Relaxed structures from a DFT study of gaseous PdF3; name: palladium trifluoride

They can include metastable forms and fragments. An ion may have rearranged or come apart. Learned potentials proposed many of the starting structures.

The neutral form of PdF3 (3 F and 1 Pd atoms, doublet), relaxed in ωB97X-D3(BJ):
4
pbc="F F F"
Pd 0.017 -0.349 0.195
F -0.224 1.053 -1.001
F -1.548 -0.041 1.096
F 1.755 -0.663 -0.291

The cation of PdF3 (3 F and 1 Pd atoms, charge +1, singlet), relaxed in ωB97X-D3(BJ):
4
pbc="F F F"
Pd -0.181 -0.539 -0.153
F -0.432 0.746 -1.365
F -0.943 0.159 1.3
F 1.556 -0.366 0.219

The anion of PdF3 (3 F and 1 Pd atoms, charge -1, singlet), relaxed in ωB97X-D3(BJ):
4
pbc="F F F"
Pd 0.113 -0.15 0.336
F -0.454 0.6 -1.344
F -1.597 0.062 1.23
F 1.938 -0.512 -0.222
